Relaxed structures from a DFT study of interstitial Mg in GaAl7N8 (Cm)

They can include metastable forms and reference structures, such as a clean host or a free molecule. Learned potentials proposed many of the starting structures, and made any amorphous part.

A periodic cell (Al56Ga8MgN64), relaxed in r2SCAN:
129
Lattice="-10.0192 -6.2314 0.0014 10.0192 -6.2314 -0.0014 -0.0004 -6.2314 10.7936" pbc="T T T"
Al 0.016 -9.347 -0.001
Al -5.006 -6.271 0.013
N -6.927 -6.228 0.009
N 3.092 -6.235 0.008
Al 5.014 -6.191 0.012
N -1.852 -3.116 0.011
Al 0.174 -3.116 0.03
N 2.406 -3.116 0.196
Al -2.528 -10.882 0.904
N 0.621 -10.855 0.924
Al 2.513 -10.893 0.898
Al -2.528 -7.813 0.904
N 0.62 -7.839 0.924
Al 2.514 -7.802 0.898
Al 7.547 -7.797 0.895
Al -7.743 -7.656 0.916
N 5.632 -7.746 0.911
Al 2.276 -4.808 0.915
N -4.387 -4.717 0.912
Al -2.472 -4.666 0.897
N -4.406 -7.777 0.982
N 0.441 -4.762 0.974
N 5.613 -4.686 0.981
N 0.441 -1.47 0.974
Mg -5.941 -9.348 1.364
Al -0.059 -14.006 2.739
N -1.895 -10.902 2.702
Al 0.011 -10.902 2.7
N 3.121 -10.916 2.694
N -6.866 -7.817 2.666
N -1.896 -7.792 2.702
Al 0.011 -7.793 2.7
N 3.121 -7.779 2.694
Al 5.027 -7.803 2.685
N 8.087 -7.798 2.723
Al -4.993 -4.66 2.686
N -1.932 -4.665 2.724
Al -0.059 -4.689 2.739
N 3.154 -4.647 2.664
Al -4.9 -11.015 2.784
Al -4.9 -7.68 2.783
Al -2.463 -12.471 3.614
N 0.606 -12.462 3.604
Al 2.509 -12.465 3.591
Al -7.531 -9.347 3.634
N -4.42 -9.347 3.587
Al -2.489 -9.347 3.597
N 0.636 -9.347 3.562
Al 2.534 -9.348 3.597
N 5.594 -9.347 3.584
Al 7.486 -9.347 3.605
N 5.669 -6.291 3.6
N -4.351 -6.172 3.602
Al -2.463 -6.223 3.615
N 0.606 -6.233 3.605
Al 2.509 -6.229 3.592
N 0.613 -3.116 3.553
Ga 0.003 -15.578 5.408
Ga -5.009 -12.459 5.41
N -1.875 -12.456 5.401
Al 0.028 -12.456 5.407
N 3.063 -12.464 5.387
Ga 5.01 -12.466 5.408
N -6.892 -9.347 5.399
Al -4.988 -9.347 5.41
N -1.948 -9.347 5.396
Ga 0.011 -9.347 5.402
N 3.121 -9.347 5.395
Al 5.028 -9.347 5.382
N 8.075 -9.347 5.399
N -1.874 -6.238 5.402
Al 0.028 -6.238 5.408
N 3.064 -6.23 5.387
Al -2.479 -14.013 6.305
N 0.655 -13.989 6.302
Al 2.536 -14.021 6.304
Al -7.483 -10.905 6.306
N -4.38 -10.87 6.321
Al -2.48 -10.908 6.311
N 0.629 -10.936 6.322
Al 2.517 -10.892 6.311
N 5.647 -10.896 6.257
Al 7.54 -10.912 6.303
N -4.38 -7.823 6.32
Al -2.48 -7.786 6.311
N 0.629 -7.758 6.322
Al 2.517 -7.803 6.311
N 5.647 -7.798 6.257
N 0.655 -4.704 6.302
Al 5.045 -10.915 8.02
Al 5.046 -7.78 8.02
N -1.797 -13.964 8.066
Al 0.07 -13.991 8.081
N 3.133 -14.023 8.097
N 8.223 -10.962 8.064
Al -9.948 -10.934 8.082
N -6.886 -10.903 8.099
Al -4.981 -10.903 8.109
N -1.887 -10.91 8.1
Al 0.018 -10.893 8.106
N 3.142 -10.895 8.094
Al -4.981 -7.791 8.109
N -1.887 -7.785 8.1
Al 0.018 -7.801 8.106
N 3.143 -7.8 8.095
N 5.964 -9.347 8.517
Al -2.28 -15.578 8.893
N 0.608 -15.578 8.985
Al 2.518 -15.579 8.987
Al -7.471 -12.476 8.991
N -4.409 -12.483 8.988
Al -2.502 -12.468 8.976
Al 2.548 -12.45 8.989
Al 7.518 -12.457 8.975
N 0.657 -12.449 8.966
N 5.61 -12.443 8.986
N -4.357 -9.347 8.959
Al -2.445 -9.347 9.016
N 0.602 -9.347 8.962
N 0.657 -6.245 8.966
Al 2.566 -9.347 9.102
Ga 5.142 -9.348 10.177
Ga -0.07 -18.63 10.77
N -1.895 -15.579 10.766
N 3.069 -15.579 10.785
N -2.002 -12.493 10.781
Ga -0.07 -12.527 10.769
N 8.018 -12.433 10.78
Ga -4.988 -9.347 10.79

A periodic cell (Al56Ga8MgN64, charge -2, atomic moments summing to 0.9 μB), relaxed in r2SCAN:
129
Lattice="-10.0192 -6.2314 0.0014 10.0192 -6.2314 -0.0014 -0.0004 -6.2314 10.7936" pbc="T T T"
Al 0 -9.347 0.012
N 3.042 -9.347 0.004
Ga 5 -9.347 -0.001
Al -2.515 -10.912 0.874
N 0.597 -10.886 0.918
Al 2.484 -10.913 0.909
Al -7.536 -7.782 0.889
Al -2.514 -7.784 0.874
N 0.597 -7.808 0.918
Al 2.484 -7.782 0.909
N 5.651 -7.757 0.893
Al 7.539 -7.792 0.885
N -4.411 -7.745 0.886
N -4.368 -4.706 0.894
Al -2.48 -4.672 0.886
Al 2.483 -4.681 0.888
N 5.608 -4.718 0.884
N 0.597 -4.637 0.908
N 0.598 -1.594 0.908
N -1.929 -10.896 2.648
Al -5.067 -7.765 2.646
N -1.929 -7.799 2.647
Al 4.953 -4.699 2.644
N 3.217 -10.964 2.651
Al -9.998 -7.78 2.701
N -6.953 -7.763 2.672
Al 5.082 -7.76 2.669
N 8.13 -7.791 2.686
N 3.217 -7.731 2.652
Al -4.937 -4.703 2.671
N -1.889 -4.673 2.688
Al 0.021 -4.683 2.7
N 3.066 -4.701 2.67
Al 0.001 -10.833 2.753
Al 0.002 -7.862 2.752
N 0.935 -9.348 3.315
N -4.591 -9.348 3.433
Al 2.735 -9.347 3.44
Al -2.689 -9.347 3.463
N -4.351 -6.252 3.534
N 5.668 -6.211 3.533
N 0.64 -3.116 3.543
Al -2.462 -12.441 3.585
N 0.587 -12.443 3.59
Al 2.488 -12.446 3.575
Al -7.461 -9.347 3.593
N 5.614 -9.347 3.576
Al 7.531 -9.347 3.58
Al -2.462 -6.255 3.585
N 0.586 -6.252 3.59
Al 2.487 -6.248 3.575
N 3.109 -12.497 5.339
N -2.939 -9.348 5.339
Ga -1.075 -9.349 5.305
N 3.108 -6.198 5.339
N -1.925 -12.475 5.4
Al 0.018 -12.377 5.413
N -6.878 -9.347 5.391
Al -4.862 -9.347 5.389
Mg 1.074 -9.347 5.372
N 3.142 -9.347 5.39
Al 5.05 -9.347 5.389
N 8.065 -9.348 5.378
Al 0.019 -6.317 5.413
Ga -4.996 -6.22 5.359
N -1.925 -6.221 5.4
Ga 5.022 -6.243 5.358
Ga 0.015 -3.116 5.381
Al -2.49 -14.025 6.288
N 0.613 -13.989 6.292
Al 2.524 -14.033 6.278
Al -2.637 -10.957 6.33
Al -7.495 -10.892 6.279
N 5.628 -10.861 6.315
Al 7.529 -10.902 6.287
N 5.628 -7.834 6.315
Al -2.636 -7.738 6.33
N 0.613 -4.705 6.292
N 0.88 -11.102 6.428
N -4.529 -10.978 6.396
Al 2.684 -11.023 6.372
N -4.529 -7.716 6.395
Al 2.684 -7.671 6.372
N 0.879 -7.592 6.428
Al 0.004 -10.88 8.023
Al 0.004 -7.814 8.023
Al -4.945 -14.023 8.121
N -1.896 -14.014 8.085
Al 0.015 -14.001 8.075
N 3.059 -14.02 8.114
Al 4.952 -14.004 8.131
N -6.961 -10.906 8.115
Al -5.068 -10.923 8.133
N -1.925 -10.914 8.098
Al 5.074 -10.904 8.119
N 8.123 -10.913 8.083
N -1.924 -7.781 8.097
Al 0.015 -4.693 8.075
N 3.204 -10.904 8.157
N 3.203 -7.79 8.157
Al -2.452 -15.579 8.985
N 0.564 -15.579 8.988
Al 2.458 -15.579 8.997
Al -7.534 -12.476 8.995
N -4.405 -12.46 9.01
Al -2.506 -12.457 8.987
Al 2.486 -12.45 8.993
N 5.614 -12.467 9.008
Al 7.513 -12.47 8.986
N 0.598 -12.446 8.963
N -4.416 -9.348 8.954
Al -2.507 -9.348 8.976
N 0.607 -9.347 8.979
Al 2.51 -9.348 8.979
N 5.683 -9.348 8.964
N 0.598 -6.249 8.963
N -1.909 -15.579 10.785
N -6.926 -12.457 10.787
Al -5.018 -12.458 10.78
N -1.96 -12.462 10.778
Ga -0.012 -12.47 10.786
N 3.094 -12.469 10.785
Al 5.001 -12.468 10.778
N 8.059 -12.465 10.777
Ga 10.007 -12.455 10.785
N -1.9 -9.347 10.777
Al 0.004 -9.347 10.766
N 3.043 -9.348 10.787
Ga 4.998 -9.347 10.78

A periodic cell (Al56Ga8MgN64, charge -1, atomic moments summing to 0.5 μB), relaxed in r2SCAN:
129
Lattice="-10.0192 -6.2314 0.0014 10.0192 -6.2314 -0.0014 -0.0004 -6.2314 10.7936" pbc="T T T"
Ga 0.016 -12.442 0.002
N -1.954 -9.38 0.022
Al 0.006 -9.246 0.018
N -6.871 -6.219 0.005
Al -4.864 -6.239 0.002
N 3.126 -6.211 0.018
Al 5.042 -6.237 0.009
Mg 1.074 -6.123 0.045
N -1.888 -3.144 0.008
Al 0.049 -3.149 0.037
Al -2.498 -10.94 0.911
Al 2.521 -10.911 0.893
N 0.612 -10.848 0.909
Al -7.484 -7.757 0.9
N 5.639 -7.755 0.925
Al 7.542 -7.814 0.899
Al -2.568 -4.684 0.9
N 5.617 -4.719 0.936
N 0.627 -1.56 0.915
N -4.569 -7.86 1.011
Al -2.726 -7.923 0.97
N 0.832 -7.926 1.047
Al 2.657 -7.884 0.986
N -4.47 -4.633 0.983
Al 2.693 -4.525 1.014
N 0.868 -4.436 1.066
Al -4.941 -10.906 2.744
N -1.894 -10.903 2.702
Al 0.017 -10.887 2.691
N 3.082 -10.905 2.718
Al 4.978 -10.899 2.723
Al -9.993 -7.798 2.698
N -6.961 -7.786 2.737
N -1.898 -7.798 2.671
Al 0.037 -7.782 2.685
Al 5.08 -7.795 2.728
N 8.136 -7.808 2.694
N -1.884 -4.695 2.674
Al 0.036 -4.669 2.678
Al -5.079 -7.806 2.762
N 3.202 -7.787 2.766
N 3.206 -4.663 2.79
Al -2.448 -12.473 3.598
N 0.573 -12.455 3.607
Al 2.468 -12.454 3.61
N 5.631 -9.364 3.609
Al 7.531 -9.374 3.577
Al -7.524 -9.347 3.629
N -4.391 -9.339 3.627
Al -2.493 -9.345 3.603
N 0.616 -9.339 3.585
Al 2.51 -9.341 3.607
N -4.398 -6.238 3.562
Al -2.492 -6.239 3.579
N 0.618 -6.227 3.603
Al 2.525 -6.229 3.604
N 5.685 -6.237 3.577
N 0.61 -3.114 3.602
Ga -0.008 -15.564 5.42
N -1.9 -12.467 5.399
Al 0.008 -12.463 5.418
N 3.049 -12.462 5.409
Ga 5.007 -12.464 5.402
Al 5.015 -9.358 5.385
N 8.063 -9.359 5.38
N -6.911 -9.338 5.415
Al -5.004 -9.341 5.405
N -1.949 -9.348 5.399
Ga -0.001 -9.343 5.403
N 3.108 -9.348 5.398
N -1.896 -6.238 5.383
Al 0.01 -6.226 5.39
N 3.054 -6.227 5.408
Ga 5.006 -6.231 5.395
Al -2.514 -14.035 6.266
N 0.604 -13.991 6.343
Al 2.495 -14.024 6.32
Al -7.533 -10.894 6.301
N -4.394 -10.864 6.307
Al -2.498 -10.908 6.29
N 0.613 -10.918 6.311
Al 2.504 -10.893 6.305
N 5.651 -10.876 6.304
Al 7.54 -10.914 6.292
N -4.368 -7.818 6.313
Al -2.48 -7.787 6.299
Al 2.49 -7.793 6.294
N 5.611 -7.834 6.293
N 0.604 -7.748 6.321
N 0.601 -4.705 6.321
Al 4.939 -7.822 8.046
Al 0.021 -17.129 8.11
N 3.195 -14.061 8.077
N -1.944 -14.008 8.054
N -6.955 -10.873 8.084
Al -5.08 -10.869 8.055
N -1.903 -10.949 8.093
Al 0.032 -10.936 8.109
N 3.2 -10.852 8.064
Al 5.072 -10.884 8.079
N 8.129 -10.91 8.095
Al -4.948 -7.811 8.09
N -1.886 -7.795 8.098
Al 0.023 -7.788 8.111
N 3.062 -7.81 8.079
Al 0 -13.959 8.168
Al -2.765 -12.477 8.817
N 0.867 -12.426 8.776
N -4.616 -12.46 8.854
Al 2.693 -12.453 8.868
N -4.349 -9.369 8.946
N 5.656 -9.327 8.941
Al -2.474 -15.568 8.99
N 0.59 -15.566 8.996
Al 2.485 -15.561 8.992
Al -7.464 -12.456 9.006
N 5.613 -12.462 8.993
Al 7.529 -12.468 8.99
Al -2.455 -9.373 8.996
N 0.59 -9.36 9
Al 2.491 -9.355 8.982
N 0.639 -6.227 8.958
Ga -1.011 -12.822 10.542
N -2.844 -12.537 10.726
N 3.102 -15.597 10.763
N 8.067 -12.482 10.787
Ga 5.007 -9.372 10.759
Ga -4.992 -9.348 10.777
N 3.098 -9.301 10.75

A periodic cell (Al56Ga8MgN64, charge +1, atomic moments summing to 0.7 μB), relaxed in r2SCAN:
129
Lattice="-10.0192 -6.2314 0.0014 10.0192 -6.2314 -0.0014 -0.0004 -6.2314 10.7936" pbc="T T T"
Al 0.013 -9.347 0.001
Al -5.016 -6.256 0.009
N -6.927 -6.221 0.005
N 3.092 -6.241 0.003
Al 5.002 -6.207 0.008
N -1.907 -3.116 0.004
Al 0.013 -3.115 0.006
N 2.752 -3.115 0.11
Al -2.502 -10.895 0.914
N 0.607 -10.867 0.926
Al 2.504 -10.895 0.902
Al -2.503 -7.8 0.913
N 0.607 -7.827 0.925
Al 2.504 -7.799 0.902
Al 7.518 -7.791 0.902
Al -7.671 -7.694 0.88
N 5.618 -7.746 0.919
Al 2.348 -4.768 0.878
N -4.401 -4.717 0.92
Al -2.502 -4.673 0.903
N 0.507 -4.689 0.94
N 0.507 -1.541 0.94
N -4.408 -7.79 0.971
N 5.612 -4.675 0.972
Mg -5.905 -9.348 1.58
N -1.901 -10.908 2.71
Al 0.009 -10.904 2.705
N 3.113 -10.914 2.697
Al 5.013 -10.88 2.693
N -6.857 -7.816 2.678
N -1.901 -7.787 2.709
Al 0.009 -7.79 2.705
N 3.113 -7.781 2.697
Al 5.013 -7.815 2.693
N 8.109 -7.803 2.706
Al 9.989 -7.788 2.718
N -1.91 -4.661 2.707
Al -0.031 -4.675 2.719
N 3.162 -4.649 2.677
Al -4.878 -7.641 2.804
Al 5.142 -4.824 2.803
Al -2.445 -12.487 3.62
N 0.605 -12.469 3.594
Al 2.507 -12.465 3.592
N -4.435 -9.348 3.562
Al -2.493 -9.347 3.596
N 0.628 -9.347 3.562
Al 2.526 -9.347 3.601
N 5.603 -9.348 3.59
Al 7.5 -9.348 3.603
N 5.685 -6.322 3.615
Al -2.445 -6.209 3.619
N 0.605 -6.225 3.594
Al 2.507 -6.23 3.592
N -4.335 -6.142 3.616
N 0.617 -3.116 3.562
Al -7.54 -9.348 3.665
Ga 0.002 -15.578 5.414
Ga -5.01 -12.469 5.424
N -1.87 -12.458 5.406
Al 0.032 -12.456 5.404
N 3.062 -12.463 5.39
Ga 5.009 -12.457 5.423
N -6.896 -9.347 5.415
Al -4.995 -9.347 5.405
N -1.953 -9.347 5.391
Ga 0.006 -9.347 5.401
N 3.121 -9.347 5.396
Al 5.028 -9.347 5.39
N 8.074 -9.347 5.399
N -1.87 -6.237 5.405
Al 0.032 -6.237 5.404
N 3.063 -6.231 5.39
Al -2.481 -14.012 6.301
N 0.646 -13.986 6.309
Al 2.529 -14.018 6.311
Al -7.49 -10.907 6.312
N -4.383 -10.87 6.317
Al -2.484 -10.908 6.306
N 0.63 -10.931 6.324
Al 2.519 -10.892 6.309
N 5.644 -10.885 6.285
Al 7.538 -10.914 6.299
N -4.383 -7.823 6.317
Al -2.485 -7.786 6.306
N 0.63 -7.761 6.324
Al 2.519 -7.801 6.309
N 5.644 -7.81 6.285
N 0.646 -4.707 6.309
Al 5.033 -10.915 8.045
Al 5.034 -7.778 8.044
N -1.825 -13.978 8.072
Al 0.053 -13.997 8.087
N 3.125 -14.023 8.101
Al -9.966 -10.928 8.088
N -6.895 -10.902 8.103
Al -4.993 -10.905 8.103
N -1.897 -10.909 8.1
Al 0.004 -10.899 8.099
N 3.133 -10.889 8.106
N 8.194 -10.947 8.07
Al -4.994 -7.789 8.103
N -1.897 -7.785 8.1
Al 0.004 -7.794 8.099
N 3.134 -7.805 8.106
N 5.871 -9.346 8.642
Al -2.32 -15.578 8.908
N 0.595 -15.578 8.99
Al 2.504 -15.578 8.991
Al -7.481 -12.469 8.99
N -4.415 -12.477 8.996
Al -2.508 -12.467 8.979
Al 2.538 -12.456 8.989
Al 7.512 -12.458 8.978
N 0.645 -12.447 8.962
N 5.604 -12.448 8.995
N -4.381 -9.347 8.958
Al -2.481 -9.347 8.997
N 0.583 -9.347 8.99
Al 2.501 -9.346 9.038
N 0.645 -6.246 8.962
Ga 5.255 -9.349 10.388
N -1.909 -15.579 10.775
N 3.057 -15.579 10.79
N -1.99 -12.481 10.786
Ga -0.048 -12.497 10.774
N 8.029 -12.446 10.785
Ga 9.971 -12.428 10.773
Ga -5.007 -9.347 10.791

A periodic cell (Al28Ga4MgN32, charge +2), relaxed in r2SCAN:
65
Lattice="-5.0094 -6.2314 -5.3961 5.0094 -6.2314 5.3961 -5.0098 -6.2314 5.3975" pbc="T T T"
Al -5.029 -7.78 -2.678
N -4.393 -9.336 -1.858
Al -2.502 -9.338 -1.775
Al -2.562 -6.252 -1.781
N -4.44 -6.226 -1.758
Mg -0.886 -4.431 -0.708
Ga -0.01 -12.462 0.023
N -6.876 -12.404 0.025
Al 0.005 -9.382 0.027
N -6.947 -9.348 0.021
Ga -5.006 -9.326 -0.028
N -1.896 -9.323 0.022
N -1.921 -6.153 0.028
N -2.166 -3.148 0.009
N -4.348 -10.923 0.838
Al -7.507 -10.879 0.939
Al -2.468 -10.907 0.876
N -4.406 -7.759 0.949
Al -2.515 -7.765 0.91
N 0.622 -4.659 0.882
N 0.62 -10.882 0.958
N 0.647 -7.904 0.986
Al -2.678 -4.646 1.026
N 0.724 -1.472 1.008
Al -4.905 -10.926 2.545
Al -5.002 -14.019 2.747
N -1.919 -14.028 2.706
N -1.919 -10.926 2.688
Al -0.029 -10.927 2.711
Al -5.026 -7.793 2.741
N -1.922 -7.758 2.701
Al -0.044 -7.775 2.722
N -1.927 -4.663 2.732
Al -0.028 -4.654 2.688
N -6.883 -14 2.776
N -6.869 -10.872 2.782
Al -2.445 -9.35 3.507
N -4.418 -15.577 3.631
Al -2.517 -15.574 3.625
Al -2.493 -12.473 3.598
N -4.408 -12.425 3.595
N -4.402 -9.395 3.622
N 0.482 -9.345 3.576
Al 2.351 -9.26 3.597
N -4.393 -6.244 3.595
Al -2.503 -6.213 3.636
N 0.582 -6.225 3.567
Al 2.483 -6.233 3.617
N -1.932 -12.497 5.406
Al -0.035 -12.484 5.424
N -2.131 -9.32 5.426
Ga -0.033 -9.336 5.435
N 3.054 -6.256 5.41
Al 0.02 -6.213 5.361
Ga -4.904 -12.64 5.474
Al -4.124 -9.22 5.477
Al -2.472 -14.052 6.333
Al 2.47 -7.811 6.309
N 0.539 -7.735 6.342
Al -2.438 -10.991 6.369
N 0.469 -10.947 6.367
Al -2.382 -7.647 6.401
N -1.915 -14.015 8.123
N -1.919 -10.907 8.151
Al -0.035 -10.913 8.17

A periodic cell (Al28Ga4MgN32), relaxed in r2SCAN:
65
Lattice="-5.0094 -6.2314 -5.3961 5.0094 -6.2314 5.3961 -5.0098 -6.2314 5.3975" pbc="T T T"
Al -5.001 -7.773 -2.632
Al -2.158 -3.195 -2.053
N -4.403 -9.366 -1.825
Al -2.51 -9.332 -1.786
N -4.421 -6.192 -1.786
Al -2.525 -6.226 -1.803
Ga -0.077 -6.193 -0.065
N -6.99 -9.354 0.038
Ga -5.04 -9.335 0.01
N -1.91 -9.332 0
N -2.011 -6.195 -0.009
Al 0.016 -3.106 0.029
N -1.97 -3.049 -0.048
Al -5.07 -12.42 0.076
N 0.557 -7.751 0.777
Al -7.581 -10.911 0.914
N -4.372 -10.903 0.892
Al -2.489 -10.882 0.904
N 0.554 -10.913 0.865
N -4.399 -7.758 0.896
Al -2.524 -7.777 0.879
Al -2.566 -4.632 0.898
N 0.486 -4.678 0.964
N 0.512 -1.56 0.97
Al -0.044 -7.83 2.516
N -6.782 -11.048 2.622
N -6.927 -14.016 2.721
Al -5.011 -14.01 2.712
Al -4.924 -10.949 2.663
N -1.905 -10.88 2.711
Al 0.046 -10.813 2.717
N -1.93 -7.802 2.683
Al -4.954 -7.738 2.677
N -1.928 -4.66 2.718
Al -0.043 -4.703 2.742
N -1.869 -14.019 2.825
N 1.077 -9.283 2.899
N -4.429 -15.574 3.592
Al -2.537 -15.585 3.64
N -4.353 -12.455 3.56
N -4.492 -9.345 3.577
Al -2.538 -9.343 3.63
N 0.599 -6.332 3.63
N -4.374 -6.227 3.581
Al -2.499 -6.233 3.6
Al 2.555 -6.171 3.581
Al -2.477 -12.433 3.654
Mg 1.258 -8.221 4.569
Al -5.017 -15.581 5.379
Al -0.019 -12.454 5.418
Ga -0.431 -9.614 5.36
N -1.942 -6.247 5.408
N 3.023 -6.239 5.401
Ga 4.976 -6.239 5.382
N -1.933 -12.446 5.45
N -2.346 -9.373 5.516
Al -2.566 -14.03 6.338
Al -2.651 -10.961 6.376
N 0.566 -10.982 6.397
Al -2.603 -7.759 6.357
N 0.677 -7.669 6.391
Al 2.615 -7.728 6.48
N -1.803 -13.918 8.087
N -1.922 -10.877 8.119
Al -0.012 -10.905 8.132

A periodic cell (Al28Ga4MgN32), relaxed in r2SCAN:
65
Lattice="-5.0094 -6.2314 -5.3961 5.0094 -6.2314 5.3961 -5.0098 -6.2314 5.3975" pbc="T T T"
Al -4.998 -7.776 -2.733
Al -7.527 -9.405 -1.816
N -4.431 -9.329 -1.825
Al -2.569 -9.343 -1.775
N -4.416 -6.254 -1.783
Al -2.519 -6.254 -1.786
N -6.958 -9.377 -0.011
N -1.864 -9.42 -0.024
Ga -5.015 -9.349 0.008
Al -5.027 -6.253 -0.008
N -1.985 -6.255 0.029
Ga -0.031 -6.256 -0.024
N -1.863 -3.084 -0.027
Al -4.534 -12.484 0.137
N -6.466 -12.485 0.412
Al -2.409 -4.603 0.843
Al -2.482 -10.912 0.931
N 0.695 -10.927 0.914
Al -2.412 -7.903 0.85
N 0.56 -7.858 0.871
N 0.558 -4.651 0.867
N 0.696 -1.581 0.916
Al -7.399 -10.939 0.976
N -4.343 -10.801 1.015
N -4.359 -7.731 0.99
Mg -3.451 -6.248 2.416
N -1.879 -14.055 2.715
Al -5.007 -14.047 2.731
Al 0.011 -10.963 2.663
Al -5.008 -10.924 2.733
N -1.879 -10.916 2.713
Al -5.266 -7.962 2.663
N -1.89 -7.796 2.675
Al 0.047 -7.847 2.672
N -1.89 -4.713 2.67
Al 0.049 -4.662 2.669
N -6.9 -14.055 2.796
N -6.9 -10.916 2.795
N -4.428 -15.633 3.6
N -4.371 -12.486 3.558
Al -2.476 -12.485 3.58
N 0.579 -9.411 3.571
Al 2.442 -9.395 3.617
N -4.427 -9.338 3.601
Al -2.518 -9.337 3.581
N 0.303 -6.253 3.613
Al 2.876 -6.252 3.601
Al -1.679 -6.255 3.986
Ga -4.146 -6.255 5.032
Al -4.974 -15.673 5.391
N -1.921 -12.485 5.403
N -1.949 -9.361 5.386
Ga -0.006 -9.389 5.404
Al -4.973 -9.296 5.39
N 2.571 -6.253 5.404
Al -2.581 -14.059 6.242
Al -2.582 -10.911 6.24
Al 2.529 -7.826 6.327
N 0.652 -11.008 6.387
N 0.668 -7.937 6.41
Al -2.389 -7.799 6.373
N -2.11 -14.138 8.029
N -2.114 -10.829 8.028
Al -0.262 -10.774 8.058
N -0.204 -12.484 8.813

A periodic cell (Al28Ga4MgN32, charge -1, atomic moments summing to 0.5 μB), relaxed in r2SCAN:
65
Lattice="-5.0094 -6.2314 -5.3961 5.0094 -6.2314 5.3961 -5.0098 -6.2314 5.3975" pbc="T T T"
Al -5.077 -7.794 -2.623
Al -2.289 -3.116 -1.87
N -4.412 -9.347 -1.809
Al -2.527 -9.348 -1.753
N -4.409 -6.254 -1.8
Al -2.521 -6.238 -1.802
N -6.945 -12.475 0.041
Ga -0.101 -12.486 0.025
N -7.005 -9.347 0.044
Ga -5.051 -9.348 0.031
N -1.936 -9.347 0.027
Al -0.029 -9.348 0.048
N -2.023 -6.227 0
Ga -0.101 -6.209 0.024
N -1.894 -3.116 0.001
N -4.429 -10.958 0.894
Al -7.551 -10.908 0.941
Al -2.553 -10.911 0.911
N 0.566 -10.928 0.859
Al -2.554 -7.784 0.91
N 0.566 -7.766 0.858
N -4.429 -7.737 0.894
Al -2.534 -4.647 0.94
N 0.455 -4.7 1.01
N 0.455 -1.533 1.01
N -6.874 -14.056 2.698
N -6.831 -10.984 2.691
Al -4.969 -10.907 2.683
N -1.923 -10.904 2.684
Al 0.01 -10.93 2.671
Al -4.969 -7.788 2.683
N -1.924 -7.789 2.684
Al 0.01 -7.764 2.67
N -1.945 -14.028 2.771
N -1.945 -4.666 2.771
Al -0.067 -4.669 2.773
Al -4.923 -13.892 2.862
N 1.001 -9.347 2.936
N -4.465 -15.579 3.633
Al -2.552 -15.579 3.647
Al -2.478 -12.432 3.638
N -4.44 -9.348 3.568
Al -2.478 -6.263 3.638
N 0.6 -6.209 3.596
Al 2.489 -6.225 3.594
N -4.356 -12.369 3.658
Al -2.478 -9.347 3.683
N -4.356 -6.327 3.659
Ga 0.059 -9.345 4.567
N -1.935 -12.451 5.437
Al -0.016 -12.342 5.419
Al -4.888 -9.347 5.436
Al -0.016 -6.353 5.418
N 2.987 -6.237 5.397
N -2.511 -9.348 5.575
Al -2.542 -14.018 6.338
Al -2.706 -11.002 6.341
Al 2.476 -7.817 6.336
Al -2.705 -7.693 6.341
N 0.626 -10.97 6.509
N 0.626 -7.727 6.508
Mg -0.754 -9.349 6.709
N -1.822 -13.942 8.087
N -1.864 -10.87 8.094
Al 0.086 -11.035 8.259

A periodic cell (Al28Ga4MgN32, charge +2), relaxed in HSE06:
65
Lattice="-5.0094 -6.2314 -5.3961 5.0094 -6.2314 5.3961 -5.0098 -6.2314 5.3975" pbc="T T T"
Al -4.977 -7.795 -2.646
Al -2.349 -3.299 -1.912
N -4.392 -9.37 -1.823
Al -2.501 -9.315 -1.804
Al -2.528 -6.269 -1.807
N -4.425 -6.218 -1.787
Al -5.113 -12.388 0.042
N -6.989 -9.359 0.042
N -1.925 -9.356 -0.009
Al -0.022 -9.351 -0.019
Ga -5.04 -9.343 0.006
N -1.979 -6.228 -0.012
Ga -0.034 -6.233 -0.025
N -1.966 -3.068 -0.024
Al -0.022 -3.114 0.005
Al -7.564 -10.931 0.879
N -4.408 -10.925 0.914
Al -2.522 -10.906 0.895
N 0.568 -10.879 0.919
N -4.438 -7.764 0.925
Al -2.548 -7.796 0.878
N 0.58 -7.821 0.888
Al -2.521 -4.671 0.898
N 0.564 -4.649 0.92
N 0.554 -1.589 0.936
N -6.877 -11.021 2.634
Al -0.107 -7.798 2.595
N -6.921 -14.02 2.675
Al -5.019 -14.022 2.693
Al -4.979 -10.945 2.685
N -1.923 -10.905 2.701
Al -0.022 -10.907 2.703
Al -5.036 -7.789 2.7
N -1.964 -7.797 2.679
N -1.923 -4.672 2.703
Al -0.024 -4.676 2.704
N -1.859 -14.028 2.836
Al 2.623 -6.052 3.488
N -4.416 -15.568 3.588
Al -2.523 -15.599 3.645
N -4.381 -12.481 3.552
Al -2.495 -12.448 3.648
N -4.485 -9.36 3.592
Al -2.572 -9.35 3.566
N 0.642 -9.326 3.563
N 0.609 -6.265 3.604
N -4.447 -6.225 3.557
Al -2.545 -6.236 3.573
Mg 1.562 -7.808 4.502
N -1.927 -12.454 5.441
Al -0.019 -12.473 5.407
Ga -0.123 -9.438 5.435
N -2.023 -9.34 5.367
N 2.995 -6.282 5.368
N -1.965 -6.243 5.372
Ga 4.982 -6.236 5.397
Al -2.541 -14.019 6.311
Al -2.56 -10.892 6.275
N 0.603 -10.948 6.313
Al -2.555 -7.787 6.295
N 0.632 -7.763 6.282
Al 2.639 -7.788 6.519
N -1.87 -10.805 8.03
Al 0.028 -10.877 8.084
N -1.964 -14.018 8.156
